Relaxed structures from a DFT study of the reaction BH3(g) → BH2* + H* (dissociative adsorption) at neighbouring atoms of two dimers in one row (bare Ge and bare Ge) on clean Ge(001)-2×1

They can include metastable forms and reference structures, such as a clean host or a free molecule. Learned potentials proposed many of the starting structures, and made any amorphous part.

A slab (BGe112H37), relaxed in r2SCAN+rVV10 with the first 64 atoms held:
150
Lattice="16.001 0 0 0 16.001 0 0 0 25" pbc="T T F"
H 2 0.829 6
H 6 0.829 6
H 10.001 0.829 6
H 14.001 0.829 6
H 2 3.171 6
H 6 3.171 6
H 10.001 3.171 6
H 14.001 3.171 6
H 2 4.829 6
H 6 4.829 6
H 10.001 4.829 6
H 14.001 4.829 6
H 2 7.171 6
H 6 7.171 6
H 10.001 7.171 6
H 14.001 7.171 6
H 2 8.83 6
H 6 8.83 6
H 10.001 8.83 6
H 14.001 8.83 6
H 2 11.172 6
H 6 11.172 6
H 10.001 11.172 6
H 14.001 11.172 6
H 2 12.83 6
H 6 12.83 6
H 10.001 12.83 6
H 14.001 12.83 6
H 2 15.172 6
H 6 15.172 6
H 10.001 15.172 6
H 14.001 15.172 6
Ge 2 2 7
Ge 6 2 7
Ge 10.001 2 7
Ge 14.001 2 7
Ge 2 6 7
Ge 6 6 7
Ge 10.001 6 7
Ge 14.001 6 7
Ge 2 10.001 7
Ge 6 10.001 7
Ge 10.001 10.001 7
Ge 14.001 10.001 7
Ge 2 14.001 7
Ge 6 14.001 7
Ge 10.001 14.001 7
Ge 14.001 14.001 7
Ge 0 2 8.414
Ge 4 2 8.414
Ge 8.001 2 8.414
Ge 12.001 2 8.414
Ge 0 6 8.414
Ge 4 6 8.414
Ge 8.001 6 8.414
Ge 12.001 6 8.414
Ge 0 10.001 8.414
Ge 4 10.001 8.414
Ge 8.001 10.001 8.414
Ge 12.001 10.001 8.414
Ge 0 14.001 8.414
Ge 4 14.001 8.414
Ge 8.001 14.001 8.414
Ge 12.001 14.001 8.414
Ge 4.063 0.001 9.82
Ge 7.991 0.004 9.821
Ge 12.073 0.005 9.817
Ge 15.992 0.001 9.825
Ge 4.019 3.999 9.825
Ge 7.943 3.999 9.823
Ge 12.023 3.994 9.816
Ge 15.947 3.999 9.819
Ge 4.051 7.998 9.821
Ge 7.977 8.001 9.823
Ge 12.024 8.009 9.84
Ge 15.977 8.001 9.827
Ge 4.015 11.999 9.827
Ge 7.951 12.001 9.825
Ge 12.016 11.996 9.826
Ge 15.94 12.001 9.823
Ge 10.041 0.016 11.129
Ge 1.973 3.999 11.144
Ge 9.984 4.005 11.131
Ge 2.022 7.999 11.146
Ge 1.968 11.999 11.147
Ge 2.037 15.999 11.145
Ge 9.989 8.043 11.185
Ge 9.978 12.001 11.156
Ge 5.976 3.999 11.33
Ge 13.98 3.994 11.317
Ge 6.018 7.984 11.32
Ge 14.008 8.006 11.324
Ge 5.981 11.982 11.325
Ge 13.975 12.003 11.33
Ge 6.031 15.999 11.32
Ge 14.036 15.998 11.329
Ge 2.005 1.999 12.534
Ge 10.009 2.011 12.536
Ge 2.002 5.998 12.535
Ge 9.974 5.996 12.496
Ge 1.99 9.998 12.538
Ge 2.013 14 12.537
Ge 10.083 14.025 12.486
Ge 9.952 10.047 12.595
Ge 5.999 1.993 12.786
Ge 14.013 2.001 12.786
Ge 6.014 5.989 12.797
Ge 14.019 5.995 12.769
Ge 5.987 9.978 12.781
Ge 13.996 9.999 12.793
Ge 5.987 13.992 12.768
Ge 14.008 14.004 12.795
Ge 8.132 13.991 14.001
Ge 3.917 1.869 14.13
Ge 11.932 1.86 14.135
Ge 0.094 2.125 14.13
Ge 8.083 2.14 14.131
Ge 0.09 5.867 14.131
Ge 8.13 5.86 14.084
Ge 11.908 6.017 14.056
Ge 3.921 6.13 14.126
Ge 3.908 9.863 14.124
Ge 11.877 10.005 14.09
Ge 0.08 10.129 14.138
Ge 0.096 13.867 14.126
Ge 3.921 14.124 14.141
Ge 11.914 14.115 14.108
Ge 8.035 9.964 14.175
Ge 9.057 0.051 14.905
Ge 10.96 3.946 14.931
Ge 3.017 4.002 14.913
Ge 0.986 7.999 14.92
Ge 3.02 11.991 14.921
Ge 0.994 15.995 14.914
Ge 8.716 7.889 15.3
Ge 11.209 7.991 15.332
Ge 11.358 12.061 15.323
Ge 8.88 12.201 15.471
Ge 3.384 0.001 15.748
Ge 0.625 3.995 15.744
Ge 8.575 4.011 15.734
Ge 3.38 7.998 15.744
Ge 0.625 12.002 15.748
Ge 11.436 15.983 15.731
H 6.366 11.353 16.016
B 7.496 10.998 16.203
H 8.226 7.848 16.754
H 11.763 7.955 16.767
H 11.897 12.043 16.765
H 7.785 10.19 17.026

A slab (BGe112H35), relaxed in r2SCAN+rVV10 with the first 64 atoms held:
148
Lattice="16.001 0 0 0 16.001 0 0 0 25" pbc="T T F"
H 2 0.829 6
H 6 0.829 6
H 10.001 0.829 6
H 14.001 0.829 6
H 2 3.171 6
H 6 3.171 6
H 10.001 3.171 6
H 14.001 3.171 6
H 2 4.829 6
H 6 4.829 6
H 10.001 4.829 6
H 14.001 4.829 6
H 2 7.171 6
H 6 7.171 6
H 10.001 7.171 6
H 14.001 7.171 6
H 2 8.83 6
H 6 8.83 6
H 10.001 8.83 6
H 14.001 8.83 6
H 2 11.172 6
H 6 11.172 6
H 10.001 11.172 6
H 14.001 11.172 6
H 2 12.83 6
H 6 12.83 6
H 10.001 12.83 6
H 14.001 12.83 6
H 2 15.172 6
H 6 15.172 6
H 10.001 15.172 6
H 14.001 15.172 6
Ge 2 2 7
Ge 6 2 7
Ge 10.001 2 7
Ge 14.001 2 7
Ge 2 6 7
Ge 6 6 7
Ge 10.001 6 7
Ge 14.001 6 7
Ge 2 10.001 7
Ge 6 10.001 7
Ge 10.001 10.001 7
Ge 14.001 10.001 7
Ge 2 14.001 7
Ge 6 14.001 7
Ge 10.001 14.001 7
Ge 14.001 14.001 7
Ge 0 2 8.414
Ge 4 2 8.414
Ge 8.001 2 8.414
Ge 12.001 2 8.414
Ge 0 6 8.414
Ge 4 6 8.414
Ge 8.001 6 8.414
Ge 12.001 6 8.414
Ge 0 10.001 8.414
Ge 4 10.001 8.414
Ge 8.001 10.001 8.414
Ge 12.001 10.001 8.414
Ge 0 14.001 8.414
Ge 4 14.001 8.414
Ge 8.001 14.001 8.414
Ge 12.001 14.001 8.414
Ge 4.057 0.002 9.815
Ge 7.984 0 9.818
Ge 12.075 0.003 9.813
Ge 15.994 0.002 9.819
Ge 4.016 4 9.825
Ge 7.944 3.999 9.826
Ge 12.022 3.994 9.818
Ge 15.939 4 9.823
Ge 4.058 7.998 9.821
Ge 7.988 8.007 9.836
Ge 12.037 8.012 9.843
Ge 15.982 7.999 9.825
Ge 4.013 11.997 9.825
Ge 7.943 11.999 9.825
Ge 12.016 11.995 9.827
Ge 15.939 11.999 9.822
Ge 2.034 0.001 11.143
Ge 10.04 0.029 11.118
Ge 1.968 4.002 11.144
Ge 9.984 4.013 11.135
Ge 2.028 7.996 11.143
Ge 1.968 11.997 11.145
Ge 10.013 8.035 11.204
Ge 9.974 11.983 11.153
Ge 6.021 0.008 11.312
Ge 14.041 0.008 11.319
Ge 5.973 4.007 11.329
Ge 13.973 4.002 11.326
Ge 6.02 7.984 11.326
Ge 14.022 7.988 11.325
Ge 5.975 11.978 11.327
Ge 13.972 11.99 11.329
Ge 2 2 12.532
Ge 10.009 2.009 12.532
Ge 2 6 12.538
Ge 9.983 5.991 12.523
Ge 1.992 9.996 12.533
Ge 2.005 14 12.529
Ge 10.037 14.018 12.466
Ge 9.937 10.06 12.643
Ge 5.953 14 12.75
Ge 5.991 2 12.78
Ge 14.003 2.002 12.786
Ge 6.021 5.993 12.806
Ge 13.98 5.993 12.796
Ge 5.985 9.977 12.791
Ge 13.999 9.984 12.789
Ge 14.026 14.006 12.764
Ge 8.084 14.016 13.986
Ge 3.911 1.875 14.127
Ge 11.92 1.877 14.132
Ge 0.086 2.131 14.126
Ge 8.074 2.161 14.117
Ge 0.076 5.866 14.123
Ge 8.131 5.89 14.093
Ge 3.922 6.132 14.127
Ge 11.889 6.125 14.125
Ge 11.921 9.773 14.145
Ge 3.904 9.859 14.126
Ge 0.082 10.12 14.127
Ge 0.095 13.872 14.122
Ge 3.904 14.127 14.138
Ge 11.936 14.156 14.074
Ge 8.012 9.898 14.211
Ge 0.987 0.003 14.911
Ge 9.019 0.065 14.903
Ge 3.013 4.007 14.911
Ge 10.988 3.998 14.899
Ge 0.982 7.99 14.916
Ge 3.011 11.988 14.912
Ge 11.249 11.977 14.904
Ge 8.816 7.865 15.361
Ge 8.835 12.194 15.412
Ge 3.378 0.006 15.745
Ge 0.622 4 15.739
Ge 8.606 4.02 15.715
Ge 3.374 7.995 15.748
Ge 0.617 11.997 15.738
Ge 11.409 15.99 15.735
Ge 11.36 7.945 15.794
B 7.577 10.914 16.246
H 6.424 11.228 16.159
H 8.105 7.804 16.726
H 7.987 10.161 17.069

A slab (BGe112H35), relaxed in r2SCAN+rVV10 with the first 64 atoms held:
148
Lattice="16.001 0 0 0 16.001 0 0 0 25" pbc="T T F"
H 2 0.829 6
H 6 0.829 6
H 10.001 0.829 6
H 14.001 0.829 6
H 2 3.171 6
H 6 3.171 6
H 10.001 3.171 6
H 14.001 3.171 6
H 2 4.829 6
H 6 4.829 6
H 10.001 4.829 6
H 14.001 4.829 6
H 2 7.171 6
H 6 7.171 6
H 10.001 7.171 6
H 14.001 7.171 6
H 2 8.83 6
H 6 8.83 6
H 10.001 8.83 6
H 14.001 8.83 6
H 2 11.172 6
H 6 11.172 6
H 10.001 11.172 6
H 14.001 11.172 6
H 2 12.83 6
H 6 12.83 6
H 10.001 12.83 6
H 14.001 12.83 6
H 2 15.172 6
H 6 15.172 6
H 10.001 15.172 6
H 14.001 15.172 6
Ge 2 2 7
Ge 6 2 7
Ge 10.001 2 7
Ge 14.001 2 7
Ge 2 6 7
Ge 6 6 7
Ge 10.001 6 7
Ge 14.001 6 7
Ge 2 10.001 7
Ge 6 10.001 7
Ge 10.001 10.001 7
Ge 14.001 10.001 7
Ge 2 14.001 7
Ge 6 14.001 7
Ge 10.001 14.001 7
Ge 14.001 14.001 7
Ge 0 2 8.414
Ge 4 2 8.414
Ge 8.001 2 8.414
Ge 12.001 2 8.414
Ge 0 6 8.414
Ge 4 6 8.414
Ge 8.001 6 8.414
Ge 12.001 6 8.414
Ge 0 10.001 8.414
Ge 4 10.001 8.414
Ge 8.001 10.001 8.414
Ge 12.001 10.001 8.414
Ge 0 14.001 8.414
Ge 4 14.001 8.414
Ge 8.001 14.001 8.414
Ge 12.001 14.001 8.414
Ge 4.057 0.002 9.815
Ge 7.984 0 9.818
Ge 12.074 0.003 9.814
Ge 15.993 0.002 9.82
Ge 4.016 4 9.825
Ge 7.945 3.999 9.826
Ge 12.022 3.994 9.818
Ge 15.94 4 9.823
Ge 4.056 7.997 9.82
Ge 7.988 8.007 9.836
Ge 12.035 8.013 9.844
Ge 15.981 7.999 9.824
Ge 4.013 11.997 9.825
Ge 7.942 12 9.825
Ge 12.016 11.995 9.826
Ge 15.939 11.999 9.822
Ge 2.033 0.001 11.143
Ge 10.039 0.03 11.118
Ge 1.969 4.001 11.145
Ge 9.986 4.009 11.136
Ge 2.026 7.995 11.142
Ge 1.968 11.998 11.145
Ge 10.011 8.035 11.209
Ge 9.974 11.987 11.152
Ge 6.021 0.006 11.313
Ge 14.039 0.008 11.321
Ge 5.973 4.005 11.329
Ge 13.973 4.001 11.327
Ge 6.018 7.98 11.322
Ge 14.021 7.988 11.323
Ge 5.974 11.978 11.326
Ge 13.972 11.992 11.329
Ge 2 2 12.534
Ge 10.008 2.004 12.531
Ge 2.001 5.999 12.539
Ge 9.984 5.986 12.526
Ge 1.991 9.996 12.531
Ge 2.006 14.001 12.529
Ge 10.036 14.022 12.465
Ge 9.928 10.068 12.644
Ge 5.992 1.999 12.781
Ge 14 2.002 12.787
Ge 6.021 5.991 12.806
Ge 13.984 5.993 12.795
Ge 5.98 9.972 12.783
Ge 13.999 9.985 12.786
Ge 5.954 13.999 12.752
Ge 14.025 14.006 12.767
Ge 8.086 14.017 13.987
Ge 3.911 1.873 14.127
Ge 11.913 1.88 14.129
Ge 0.085 2.13 14.127
Ge 8.075 2.159 14.117
Ge 0.078 5.866 14.125
Ge 8.131 5.886 14.096
Ge 3.921 6.131 14.128
Ge 11.891 6.127 14.125
Ge 11.918 9.778 14.139
Ge 3.902 9.858 14.123
Ge 0.081 10.119 14.127
Ge 0.096 13.872 14.122
Ge 3.904 14.127 14.139
Ge 11.934 14.16 14.078
Ge 8 9.895 14.213
Ge 0.989 0.002 14.912
Ge 9.014 0.064 14.912
Ge 3.015 4.006 14.914
Ge 10.985 4.004 14.899
Ge 0.984 7.99 14.916
Ge 3.014 11.987 14.913
Ge 11.247 11.979 14.903
Ge 8.815 7.866 15.355
Ge 8.833 12.194 15.415
Ge 3.379 0.005 15.747
Ge 0.623 3.999 15.741
Ge 8.604 4.018 15.717
Ge 3.376 7.997 15.747
Ge 0.618 11.996 15.736
Ge 11.407 15.996 15.74
Ge 11.357 7.949 15.785
H 6.387 11.311 16.076
B 7.52 10.943 16.206
H 8.112 7.814 16.725
H 7.862 10.175 17.046
